Relaxed surfaces of Ba3NiO4 (R-3c)

Miller indices refer to the conventional cell with roughly a = 8.0 Å, c = 16.8 Å. A slab's termination, or an adsorbate's site, needn't be the most stable one. Unless it was free, the lattice is the bulk crystal's, which may come from another functional.

A (11-20) slab (12 Ba, 4 Ni and 16 O atoms, net moment 8 μB), relaxed in r2SCAN with the first 12 atoms held:
32
Lattice="7.1653 0 0 -1.381 10.5201 0 0 0 23.3445" pbc="T T F"
Ba -1.036 7.89 9.123
O 3.538 6.669 9.373
O 1.555 9.111 9.373
Ba 5.015 0.442 10.092
Ba 1.46 4.818 10.092
O 3.237 2.63 10.281
O -0.345 2.63 10.562
Ba 1.432 0.442 10.75
Ba 5.043 4.818 10.75
O -0.044 6.669 11.47
O 5.138 9.111 11.47
Ba 2.547 7.89 11.72
O 2.522 7.894 6.715
Ba 3.821 5.555 7.012
Ba 1.216 10.252 6.999
O 2.097 3.77 7.649
O 4.343 1.438 7.661
Ba -0.346 2.636 7.864
O 0.46 0.088 8.406
Ni 3.281 2.663 8.439
O 6.008 5.186 8.394
Ni 2.656 7.981 8.474
O 4.031 0.057 12.44
Ni 6.75 2.586 12.403
O 2.412 5.157 12.445
Ni -0.928 7.978 12.369
Ba 3.203 2.637 12.98
O 0.759 1.479 13.2
O 5.678 3.808 13.177
Ba 0.233 5.541 13.828
Ba 4.791 10.236 13.846
O 6.098 7.892 14.128

A (11-20) slab with H2O added as an adsorbate (12 Ba, 2 H, 4 Ni and 17 O atoms, net moment 8 μB), relaxed in r2SCAN with the first 10 atoms held:
35
Lattice="7.1653 0 0 -1.381 10.5201 0 0 0 23.3445" pbc="T T F"
O 2.522 7.894 6.716
Ba 3.821 5.555 7.012
Ba 1.216 10.252 7
O 4.343 1.438 7.661
O 2.097 3.77 7.65
Ba -0.346 2.636 7.864
O 0.46 0.088 8.407
Ni 3.281 2.663 8.44
O 6.008 5.186 8.394
Ni 2.656 7.981 8.475
Ba -1.003 7.816 9.035
O 3.437 6.608 9.43
O 1.644 9.131 9.473
Ba 5.185 0.459 10.033
Ba 1.345 4.859 10.055
O 3.231 2.613 10.302
O 6.774 2.688 10.444
Ba 1.598 0.431 10.663
Ba 4.843 4.781 10.772
O 5.209 9.075 11.177
O -0.254 6.534 11.326
Ba 2.698 7.951 11.708
Ni -0.146 2.685 12.231
Ni -0.899 8.027 12.226
O 4.157 0.082 12.4
O 2.458 5.36 12.398
O 0.82 1.446 13.074
Ba 3.27 2.342 13.139
O 5.844 3.727 13.288
Ba 0.408 5.715 13.764
Ba 4.854 10.337 13.927
O -0.808 8.005 13.987
H 5.655 3.136 14.078
O 5.055 1.939 15.094
H 5.116 2.282 15.988

A (11-20) slab with NH3 added as an adsorbate (12 Ba, 3 H, 1 N, 4 Ni and 16 O atoms, net moment 8 μB), relaxed in r2SCAN with the first 10 atoms held:
36
Lattice="7.1653 0 0 -1.381 10.5201 0 0 0 23.3445" pbc="T T F"
O 2.522 7.894 6.716
Ba 3.821 5.555 7.012
Ba 1.216 10.252 7
O 4.343 1.438 7.661
O 2.097 3.77 7.65
Ba -0.346 2.636 7.864
O 0.46 0.088 8.407
Ni 3.281 2.663 8.44
O 6.008 5.186 8.394
Ni 2.656 7.981 8.475
Ba -0.984 7.865 9.033
O 1.627 9.153 9.448
O 3.406 6.613 9.458
Ba 5.163 0.44 10.036
Ba 1.353 4.777 10.086
O 3.24 2.637 10.306
O -0.335 2.629 10.44
Ba 1.58 0.491 10.691
Ba 4.912 4.805 10.706
O -0.103 6.598 11.266
O 5.225 9.107 11.278
Ba 2.522 7.931 11.734
Ni -0.886 7.952 12.208
Ni 6.748 2.57 12.291
O 4.115 0.088 12.402
O 2.4 5.101 12.495
Ba 3.233 2.587 12.986
O 0.76 1.474 13.112
O 5.678 3.781 13.095
Ba 4.824 10.182 13.748
Ba 0.238 5.496 13.758
H 3.268 6.187 13.907
O -0.956 7.837 13.983
N 3.496 7.047 14.442
H 4.524 7.183 14.388
H 3.268 6.877 15.416

A (11-20) slab (12 Ba, 4 Ni and 16 O atoms, net moment 8 μB), relaxed in r2SCAN with the first 10 atoms held:
32
Lattice="7.1653 0 0 -1.381 10.5201 0 0 0 23.3445" pbc="T T F"
O 2.522 7.894 6.716
Ba 3.821 5.555 7.012
Ba 1.216 10.252 7
O 4.343 1.438 7.661
O 2.097 3.77 7.65
Ba -0.346 2.636 7.864
O 0.46 0.088 8.407
Ni 3.281 2.663 8.44
O 6.008 5.186 8.394
Ni 2.656 7.981 8.475
Ba -0.991 7.889 9.035
O 3.405 6.614 9.464
O 1.63 9.129 9.477
Ba 5.15 0.454 10.062
Ba 1.327 4.794 10.076
O 3.232 2.642 10.308
O -0.344 2.636 10.433
Ba 1.587 0.482 10.707
Ba 4.906 4.809 10.688
O 5.224 9.143 11.244
O -0.141 6.614 11.265
Ba 2.564 7.875 11.722
Ni -0.938 7.965 12.203
Ni 6.75 2.588 12.279
O 4.107 0.052 12.44
O 2.33 5.159 12.47
Ba 3.203 2.665 12.986
O 0.773 1.511 13.105
O 5.66 3.777 13.086
Ba 0.162 5.539 13.747
Ba 4.845 10.241 13.757
O 6.039 7.874 13.96
